Relaxed structures from a DFT study of Si2H6 adsorbed on amorphous InGaZnO4 with 6.9 OH per nm²

They can include metastable forms and reference structures, such as a clean host or a free molecule. Learned potentials proposed many of the starting structures, and made any amorphous part.

A slab (Ga12H20In12O55Si2Zn12), relaxed in r2SCAN+rVV10 with the first 49 atoms held:
113
Lattice="10.829 0 0 0.3179 10.7511 0 0 0 33" pbc="T T F"
H 6.159 1.301 5.038
H 9.985 6.903 5
O 6.706 1.677 5.732
H 1.831 8.44 5.737
O 10.09 6.826 5.95
H 6.772 5.285 6.134
O 8.868 9.608 6.05
O 2.513 8.651 6.381
H 3.297 10.146 6.561
Zn 3.717 7.121 6.902
Zn 6.086 3.032 7.03
O 6.423 4.947 6.963
O 2.601 5.678 7.016
In 7.698 0.346 7.124
Zn 0.766 6.134 7.088
Ga 9.493 8.29 7.071
O 3.888 10.652 7.162
O 5.386 7.717 7.442
O 4.489 2.702 8.114
O 0.259 7.92 8.051
O 1.716 3.176 8.243
Zn 1.709 9.127 8.236
Ga 4.83 9.322 8.173
O 7.258 2.042 8.269
In 2.622 1.39 8.402
H 9.552 5.044 8.396
O 10.501 5.272 8.447
O 8.415 7.617 8.45
O 6.345 10.305 8.376
In 3.377 4.463 8.578
In 6.727 6.307 8.645
O 9.246 10.389 8.787
O 0.994 0.127 8.881
O 3.435 8.629 9.243
In 5.629 1.426 9.6
O 8.09 4.944 9.619
O 4.987 5.459 9.582
Ga 10.218 0.599 9.681
O 9.913 2.411 9.734
Zn 8.079 2.971 9.749
In 10.23 7.105 9.838
In 7.68 9.351 9.783
In 0.573 3.853 9.89
O 3.678 0.929 10.12
O 2.184 5.177 10.183
Zn 4.381 7.154 10.381
O 6.287 7.765 10.385
O 6.467 2.804 10.964
Zn 2.419 8.977 10.968
O 0.566 8.503 10.883
O 6.59 0.079 10.971
O 1.539 2.358 11.111
O 10.397 5.534 11.211
Zn 5.676 4.578 11.293
Ga 8.677 4.974 11.44
O 8.77 8.32 11.438
O 9.96 0.343 11.521
Ga 2.892 1.19 11.861
O 3.301 7.318 11.903
Ga 7.122 7.546 12.085
Ga 10.278 9.337 12.083
O 8.9 3.292 12.203
O 7.182 5.718 12.213
In 2.305 5.429 12.276
O 3.048 10.106 12.325
In 10.751 2.178 12.436
In 6.542 1.267 12.594
O 4.258 4.606 12.656
O 4.451 1.644 12.871
Zn 4.103 8.613 13.147
O 6.006 8.489 13.188
O 1.63 1.336 13.446
O 0.964 4.067 13.521
Ga 4.718 3.234 13.755
O 1.33 6.595 13.824
O 10.81 9.628 13.825
O 6.593 2.951 14.015
Ga 8.402 3.354 14.015
O 7.429 0.045 14.06
Zn 1.895 10.294 14.179
H 1.868 7.279 14.278
O 9.75 2.113 14.439
O 8.38 7.923 14.44
O 9.122 4.948 14.519
Ga 7.032 9.183 14.562
Zn 9.227 0.315 14.734
Ga 0.212 5.358 14.739
O 2.916 8.687 14.731
In 1.478 2.555 15.088
Zn 10.284 8.424 15.233
O 3.601 3.141 15.257
Ga 8.491 6.395 15.485
H 3.385 8.758 15.57
H 3.7 3.884 15.867
O 10.308 6.681 15.941
O 1.401 0.667 16.005
O 6.082 9.049 16.106
O 0.956 4.28 16.178
O 9.948 10.043 16.351
H 0.63 0.416 16.532
H 8.134 3.338 16.544
O 7.123 6.134 16.609
H 6.007 9.88 16.584
H 6.509 1.556 16.673
H 6.637 6.967 16.703
H 4.723 4.951 16.919
H 0.491 4.337 17.017
H 9.29 9.972 17.049
Si 7.063 2.736 17.387
Si 5.401 4.245 18.038
H 7.73 2.235 18.622
H 4.353 3.422 18.711
H 5.905 5.229 19.02

A slab (Ga12H20In12O55Si2Zn12), relaxed in r2SCAN+rVV10 with the first 49 atoms held:
113
Lattice="10.829 0 0 0.3179 10.7511 0 0 0 33" pbc="T T F"
H 6.159 1.301 5.038
H 9.985 6.903 5
O 6.706 1.677 5.732
H 1.831 8.44 5.737
O 10.09 6.826 5.95
H 6.772 5.285 6.134
O 8.868 9.608 6.05
O 2.513 8.651 6.381
H 3.297 10.146 6.561
Zn 3.717 7.121 6.902
Zn 6.086 3.032 7.03
O 6.423 4.947 6.963
O 2.601 5.678 7.016
In 7.698 0.346 7.124
Zn 0.766 6.134 7.088
Ga 9.493 8.29 7.071
O 3.888 10.652 7.162
O 5.386 7.717 7.442
O 4.489 2.702 8.114
O 0.259 7.92 8.051
O 1.716 3.176 8.243
Zn 1.709 9.127 8.236
Ga 4.83 9.322 8.173
O 7.258 2.042 8.269
In 2.622 1.39 8.402
H 9.552 5.044 8.396
O 10.501 5.272 8.447
O 8.415 7.617 8.45
O 6.345 10.305 8.376
In 3.377 4.463 8.578
In 6.727 6.307 8.645
O 9.246 10.389 8.787
O 0.994 0.127 8.881
O 3.435 8.629 9.243
In 5.629 1.426 9.6
O 8.09 4.944 9.619
O 4.987 5.459 9.582
Ga 10.218 0.599 9.681
O 9.913 2.411 9.734
Zn 8.079 2.971 9.749
In 10.23 7.105 9.838
In 7.68 9.351 9.783
In 0.573 3.853 9.89
O 3.678 0.929 10.12
O 2.184 5.177 10.183
Zn 4.381 7.154 10.381
O 6.287 7.765 10.385
O 6.467 2.804 10.964
Zn 2.419 8.977 10.968
O 0.566 8.504 10.882
O 6.589 0.079 10.971
O 1.539 2.358 11.112
O 10.397 5.534 11.211
Zn 5.676 4.578 11.292
Ga 8.677 4.974 11.44
O 8.77 8.32 11.437
O 9.959 0.344 11.52
Ga 2.892 1.19 11.861
O 3.301 7.318 11.903
Ga 7.123 7.546 12.086
Ga 10.277 9.338 12.081
O 8.9 3.294 12.204
O 7.182 5.718 12.213
In 2.305 5.428 12.275
O 3.049 10.105 12.326
In 10.75 2.179 12.436
In 6.542 1.268 12.594
O 4.258 4.606 12.655
O 4.451 1.644 12.871
Zn 4.104 8.612 13.146
O 6.007 8.49 13.189
O 1.629 1.336 13.445
O 0.961 4.066 13.52
Ga 4.716 3.234 13.755
O 1.333 6.593 13.823
O 10.811 9.631 13.823
O 6.592 2.951 14.015
Ga 8.401 3.355 14.015
O 7.43 0.045 14.059
Zn 1.895 10.293 14.176
H 1.87 7.279 14.276
O 9.749 2.114 14.441
O 8.384 7.92 14.429
O 9.12 4.947 14.527
Ga 7.04 9.181 14.561
Zn 9.228 0.316 14.737
Ga 0.214 5.358 14.739
O 2.916 8.686 14.73
In 1.474 2.553 15.089
Zn 10.291 8.424 15.227
O 3.594 3.144 15.254
Ga 8.497 6.399 15.487
H 3.38 8.756 15.572
H 3.682 3.9 15.85
O 10.316 6.683 15.938
O 1.398 0.663 16.002
O 6.107 9.041 16.115
O 0.96 4.281 16.177
O 9.946 10.037 16.35
H 0.631 0.409 16.533
H 8.111 3.367 16.567
O 7.141 6.167 16.631
H 6.016 9.874 16.586
H 6.469 1.603 16.716
H 6.664 7.007 16.716
H 4.724 5.027 16.821
H 0.503 4.342 17.02
H 9.289 9.96 17.047
Si 7.021 2.798 17.408
Si 5.351 4.332 17.977
H 4.264 3.525 18.609
H 7.659 2.328 18.669
H 5.812 5.322 18.973

A slab (Ga12H20In12O55Si2Zn12), relaxed in r2SCAN+rVV10 with the first 49 atoms held:
113
Lattice="10.829 0 0 0.3179 10.7511 0 0 0 33" pbc="T T F"
H 6.159 1.301 5.038
H 9.985 6.903 5
O 6.706 1.677 5.732
H 1.831 8.44 5.737
O 10.09 6.826 5.95
H 6.772 5.285 6.134
O 8.868 9.608 6.05
O 2.513 8.651 6.381
H 3.297 10.146 6.561
Zn 3.717 7.121 6.902
Zn 6.086 3.032 7.03
O 6.423 4.947 6.963
O 2.601 5.678 7.016
In 7.698 0.346 7.124
Zn 0.766 6.134 7.088
Ga 9.493 8.29 7.071
O 3.888 10.652 7.162
O 5.386 7.717 7.442
O 4.489 2.702 8.114
O 0.259 7.92 8.051
O 1.716 3.176 8.243
Zn 1.709 9.127 8.236
Ga 4.83 9.322 8.173
O 7.258 2.042 8.269
In 2.622 1.39 8.402
H 9.552 5.044 8.396
O 10.501 5.272 8.447
O 8.415 7.617 8.45
O 6.345 10.305 8.376
In 3.377 4.463 8.578
In 6.727 6.307 8.645
O 9.246 10.389 8.787
O 0.994 0.127 8.881
O 3.435 8.629 9.243
In 5.629 1.426 9.6
O 8.09 4.944 9.619
O 4.987 5.459 9.582
Ga 10.218 0.599 9.681
O 9.913 2.411 9.734
Zn 8.079 2.971 9.749
In 10.23 7.105 9.838
In 7.68 9.351 9.783
In 0.573 3.853 9.89
O 3.678 0.929 10.12
O 2.184 5.177 10.183
Zn 4.381 7.154 10.381
O 6.287 7.765 10.385
O 6.467 2.804 10.964
Zn 2.419 8.977 10.968
O 0.567 8.508 10.875
O 6.588 0.077 10.97
O 1.539 2.364 11.118
O 10.395 5.538 11.213
Zn 5.663 4.57 11.3
Ga 8.674 4.976 11.433
O 8.77 8.32 11.43
O 9.958 0.35 11.52
Ga 2.896 1.19 11.863
O 3.3 7.311 11.904
Ga 7.126 7.538 12.083
Ga 10.276 9.342 12.069
O 8.909 3.313 12.221
O 7.181 5.712 12.219
In 2.305 5.417 12.28
O 3.06 10.099 12.328
In 10.755 2.184 12.451
In 6.537 1.268 12.59
O 4.249 4.586 12.661
O 4.455 1.648 12.857
O 6.01 8.479 13.198
Zn 4.105 8.597 13.15
O 1.631 1.331 13.445
O 0.944 4.048 13.537
Ga 4.713 3.227 13.783
O 1.327 6.569 13.827
O 10.824 9.629 13.806
O 7.452 0.041 14.04
O 6.591 2.928 14.024
Ga 8.39 3.341 14.021
Zn 1.909 10.288 14.171
H 1.873 7.257 14.269
O 9.737 2.103 14.446
O 8.412 7.891 14.378
Ga 7.087 9.175 14.526
Zn 9.248 0.303 14.732
O 9.083 4.896 14.663
O 2.896 8.658 14.719
Ga 0.223 5.327 14.77
In 1.509 2.534 15.105
Zn 10.35 8.409 15.197
O 3.603 3.053 15.261
H 5.351 5.465 15.508
Ga 8.534 6.428 15.508
H 3.298 8.672 15.595
O 10.348 6.687 15.939
O 1.401 0.633 15.997
H 3.801 3.663 16.009
O 6.264 9.028 16.149
O 0.946 4.244 16.193
O 9.956 10.002 16.332
H 0.637 0.377 16.531
H 6.104 9.855 16.61
H 6.908 7.474 16.745
O 7.232 6.545 16.774
Si 5.426 5.351 16.997
H 9.302 9.906 17.029
H 0.533 4.317 17.057
H 4.143 4.504 17.181
H 6.387 4.354 17.527
H 3.465 7.75 17.549
Si 4.545 7.067 18.319
H 5.501 8.102 18.789
H 3.898 6.456 19.51

A slab (Ga12H20In12O55Si2Zn12), relaxed in r2SCAN+rVV10 with the first 49 atoms held:
113
Lattice="10.829 0 0 0.3179 10.7511 0 0 0 33" pbc="T T F"
H 6.159 1.301 5.038
H 9.985 6.903 5
O 6.706 1.677 5.732
H 1.831 8.44 5.737
O 10.09 6.826 5.95
H 6.772 5.285 6.134
O 8.868 9.608 6.05
O 2.513 8.651 6.381
H 3.297 10.146 6.561
Zn 3.717 7.121 6.902
Zn 6.086 3.032 7.03
O 6.423 4.947 6.963
O 2.601 5.678 7.016
In 7.698 0.346 7.124
Zn 0.766 6.134 7.088
Ga 9.493 8.29 7.071
O 3.888 10.652 7.162
O 5.386 7.717 7.442
O 4.489 2.702 8.114
O 0.259 7.92 8.051
O 1.716 3.176 8.243
Zn 1.709 9.127 8.236
Ga 4.83 9.322 8.173
O 7.258 2.042 8.269
In 2.622 1.39 8.402
H 9.552 5.044 8.396
O 10.501 5.272 8.447
O 8.415 7.617 8.45
O 6.345 10.305 8.376
In 3.377 4.463 8.578
In 6.727 6.307 8.645
O 9.246 10.389 8.787
O 0.994 0.127 8.881
O 3.435 8.629 9.243
In 5.629 1.426 9.6
O 8.09 4.944 9.619
O 4.987 5.459 9.582
Ga 10.218 0.599 9.681
O 9.913 2.411 9.734
Zn 8.079 2.971 9.749
In 10.23 7.105 9.838
In 7.68 9.351 9.783
In 0.573 3.853 9.89
O 3.678 0.929 10.12
O 2.184 5.177 10.183
Zn 4.381 7.154 10.381
O 6.287 7.765 10.385
O 6.467 2.804 10.964
Zn 2.419 8.977 10.968
O 0.559 8.506 10.887
O 6.587 0.077 10.972
O 1.54 2.356 11.112
O 10.401 5.539 11.209
Zn 5.678 4.575 11.288
Ga 8.681 4.98 11.438
O 9.963 0.339 11.524
O 8.76 8.317 11.472
Ga 2.893 1.189 11.865
O 3.303 7.32 11.902
Ga 7.1 7.541 12.072
Ga 10.279 9.336 12.098
O 8.904 3.293 12.185
O 7.183 5.716 12.212
In 2.312 5.431 12.276
O 3.049 10.107 12.321
In 10.752 2.176 12.436
In 6.545 1.264 12.599
O 4.268 4.613 12.657
O 4.453 1.653 12.878
O 6.006 8.455 13.202
Zn 4.098 8.617 13.155
O 1.622 1.328 13.449
O 0.971 4.07 13.51
Ga 4.736 3.244 13.757
O 1.343 6.601 13.825
O 10.785 9.606 13.852
O 6.609 2.954 14.015
Ga 8.411 3.379 13.995
O 7.425 0.026 14.055
Zn 1.886 10.29 14.201
H 1.871 7.285 14.29
O 9.735 2.121 14.435
O 9.134 4.988 14.462
Ga 6.939 9.215 14.611
Zn 9.215 0.317 14.732
Ga 0.221 5.371 14.728
O 8.29 7.975 14.743
O 2.925 8.7 14.743
In 1.487 2.564 15.082
O 3.609 3.171 15.254
Zn 10.237 8.445 15.315
H 3.471 8.834 15.53
Ga 8.498 6.342 15.57
H 3.699 3.908 15.868
O 1.416 0.689 16.015
O 10.32 6.668 15.961
O 5.732 9.301 15.966
O 0.986 4.297 16.168
H 6.202 1.443 16.443
O 9.998 10.108 16.38
H 5.699 10.171 16.373
H 0.633 0.443 16.529
O 7.209 5.729 16.657
H 9.081 3.619 16.802
H 6.607 6.434 16.918
H 0.483 4.336 16.987
H 9.371 10.078 17.107
H 5.353 3.47 17.482
Si 6.269 2.318 17.645
Si 8.463 3.025 18.015
H 9.296 1.843 18.38
H 5.824 1.518 18.818
H 8.536 4.002 19.129

A slab (Ga12H20In12O55Si2Zn12), relaxed in r2SCAN+rVV10 with the first 49 atoms held:
113
Lattice="10.829 0 0 0.3179 10.7511 0 0 0 33" pbc="T T F"
H 6.159 1.301 5.038
H 9.985 6.903 5
O 6.706 1.677 5.732
H 1.831 8.44 5.737
O 10.09 6.826 5.95
H 6.772 5.285 6.134
O 8.868 9.608 6.05
O 2.513 8.651 6.381
H 3.297 10.146 6.561
Zn 3.717 7.121 6.902
Zn 6.086 3.032 7.03
O 6.423 4.947 6.963
O 2.601 5.678 7.016
In 7.698 0.346 7.124
Zn 0.766 6.134 7.088
Ga 9.493 8.29 7.071
O 3.888 10.652 7.162
O 5.386 7.717 7.442
O 4.489 2.702 8.114
O 0.259 7.92 8.051
O 1.716 3.176 8.243
Zn 1.709 9.127 8.236
Ga 4.83 9.322 8.173
O 7.258 2.042 8.269
In 2.622 1.39 8.402
H 9.552 5.044 8.396
O 10.501 5.272 8.447
O 8.415 7.617 8.45
O 6.345 10.305 8.376
In 3.377 4.463 8.578
In 6.727 6.307 8.645
O 9.246 10.389 8.787
O 0.994 0.127 8.881
O 3.435 8.629 9.243
In 5.629 1.426 9.6
O 8.09 4.944 9.619
O 4.987 5.459 9.582
Ga 10.218 0.599 9.681
O 9.913 2.411 9.734
Zn 8.079 2.971 9.749
In 10.23 7.105 9.838
In 7.68 9.351 9.783
In 0.573 3.853 9.89
O 3.678 0.929 10.12
O 2.184 5.177 10.183
Zn 4.381 7.154 10.381
O 6.287 7.765 10.385
O 6.467 2.804 10.964
Zn 2.419 8.977 10.968
O 0.556 8.484 10.935
O 6.49 0.032 11.055
Zn 5.685 4.606 11.23
O 10.412 5.478 11.24
O 1.559 2.35 11.34
O 9.942 0.331 11.528
Ga 8.676 4.944 11.459
O 8.725 8.335 11.524
Ga 2.946 1.204 11.76
O 3.26 7.397 11.89
Ga 7.078 7.527 12.07
Ga 10.26 9.322 12.128
In 2.192 5.523 12.247
O 7.19 5.689 12.264
In 10.648 2.179 12.401
O 8.859 3.268 12.432
O 2.862 10.254 12.412
O 4.194 4.757 12.519
In 6.335 1.297 12.603
O 4.242 1.79 12.99
Zn 4.033 8.568 13.206
O 5.959 8.399 13.26
O 0.996 4.038 13.574
Ga 4.644 3.492 13.688
O 1.251 6.574 13.897
O 10.76 9.555 13.888
O 6.407 3.01 13.987
Ga 8.166 3.475 14.141
O 0.431 1.357 14.218
Zn 1.899 10.344 14.165
H 1.79 7.27 14.343
O 6.64 0.087 14.536
O 9.082 4.917 14.706
O 2.831 8.648 14.742
Ga 0.193 5.297 14.846
Ga 6.749 8.955 14.814
O 8.309 8.032 14.929
In 1.838 2.697 15.018
Zn 9.838 0.445 15.075
H 3.618 0.809 15.166
O 8.45 1.881 15.246
O 3.729 3.738 15.297
Zn 10.329 8.382 15.345
O 2.696 0.825 15.454
H 3.357 8.711 15.553
Si 7.107 1.076 15.774
Ga 8.512 6.37 15.751
H 4.256 3.527 16.08
O 10.343 6.628 16.075
O 0.747 4.044 16.23
O 5.553 8.653 16.162
H 6.007 1.903 16.301
O 10.47 9.986 16.514
H 6.457 6.691 16.747
O 7.086 5.953 16.758
H 7.542 0.184 16.887
H 5.681 9.201 16.941
H 0.947 4.407 17.097
H 9.972 10.047 17.332
H 7.74 3.485 17.593
H 5.345 4.038 17.664
Si 6.575 3.791 18.455
H 6.307 2.567 19.264
H 6.841 4.904 19.389

A slab (Ga12H14In12O55Zn12), relaxed in r2SCAN+rVV10 with the first 49 atoms held:
105
Lattice="10.829 0 0 0.3179 10.7511 0 0 0 29" pbc="T T F"
H 6.159 1.301 5.038
H 9.985 6.903 5
O 6.706 1.677 5.732
H 1.831 8.44 5.737
O 10.09 6.826 5.95
H 6.772 5.285 6.134
O 8.868 9.608 6.05
O 2.513 8.651 6.381
H 3.297 10.146 6.561
Zn 3.717 7.121 6.902
Zn 6.086 3.032 7.03
O 6.423 4.947 6.963
O 2.601 5.678 7.016
In 7.698 0.346 7.124
Zn 0.766 6.134 7.088
Ga 9.493 8.29 7.071
O 3.888 10.652 7.162
O 5.386 7.717 7.442
O 4.489 2.702 8.114
O 0.259 7.92 8.051
O 1.716 3.176 8.243
Zn 1.709 9.127 8.236
Ga 4.83 9.322 8.173
O 7.258 2.042 8.269
In 2.622 1.39 8.402
H 9.552 5.044 8.396
O 10.501 5.272 8.447
O 8.415 7.617 8.45
O 6.345 10.305 8.376
In 3.377 4.463 8.578
In 6.727 6.307 8.645
O 9.246 10.389 8.787
O 0.994 0.127 8.881
O 3.435 8.629 9.243
In 5.629 1.426 9.6
O 8.09 4.944 9.619
O 4.987 5.459 9.582
Ga 10.218 0.599 9.681
O 9.913 2.411 9.734
Zn 8.079 2.971 9.749
In 10.23 7.105 9.838
In 7.68 9.351 9.783
In 0.573 3.853 9.89
O 3.678 0.929 10.12
O 2.184 5.177 10.183
Zn 4.381 7.154 10.381
O 6.287 7.765 10.385
O 6.467 2.804 10.964
Zn 2.419 8.977 10.968
O 0.587 8.523 10.76
O 6.567 0.103 10.98
O 10.383 5.466 11.207
O 1.523 2.258 11.306
Zn 5.703 4.61 11.263
O 8.803 8.289 11.344
O 9.92 0.296 11.489
Ga 8.664 4.935 11.559
Ga 2.972 1.184 11.776
O 3.262 7.38 11.9
Ga 10.299 9.285 12.032
Ga 7.152 7.607 12.148
O 7.129 5.751 12.171
In 2.271 5.458 12.273
In 10.587 2.142 12.395
O 8.758 3.169 12.358
O 2.844 10.246 12.379
O 4.199 4.64 12.516
In 6.566 1.371 12.582
O 4.34 1.686 12.94
O 5.953 8.711 13.063
Zn 4.058 8.642 13.192
O 0.881 3.969 13.391
O 11.093 9.115 13.625
Ga 4.613 3.353 13.712
O 6.41 3.077 13.939
O 7.585 0.211 13.975
O 9.058 5.153 14.042
O 8.249 7.996 14.061
Zn 1.772 10.283 14.115
O 0.152 1.164 14.182
Ga 8.163 3.535 14.189
O 1.658 6.228 14.181
H 1.91 7.14 14.445
Ga 7.056 9.395 14.415
Ga 10.911 5.29 14.707
O 2.912 8.672 14.746
In 1.501 2.618 14.981
Zn 9.155 0.839 15.077
Ga 8.357 6.485 15.14
Zn 10.179 8.47 15.103
O 3.474 3.564 15.185
O 2.441 0.812 15.395
H 3.404 0.806 15.383
H 3.389 4.502 15.405
O 8.945 2.658 15.527
H 3.428 8.826 15.546
O 10.116 6.701 15.765
O 6.035 9.249 15.906
H 10.225 3.449 16.019
O 6.86 6.021 15.991
O 0.298 3.943 16.064
O 9.547 9.973 16.145
H 6.349 6.814 16.195
H 6.367 9.774 16.64
H 9.768 10.025 17.077
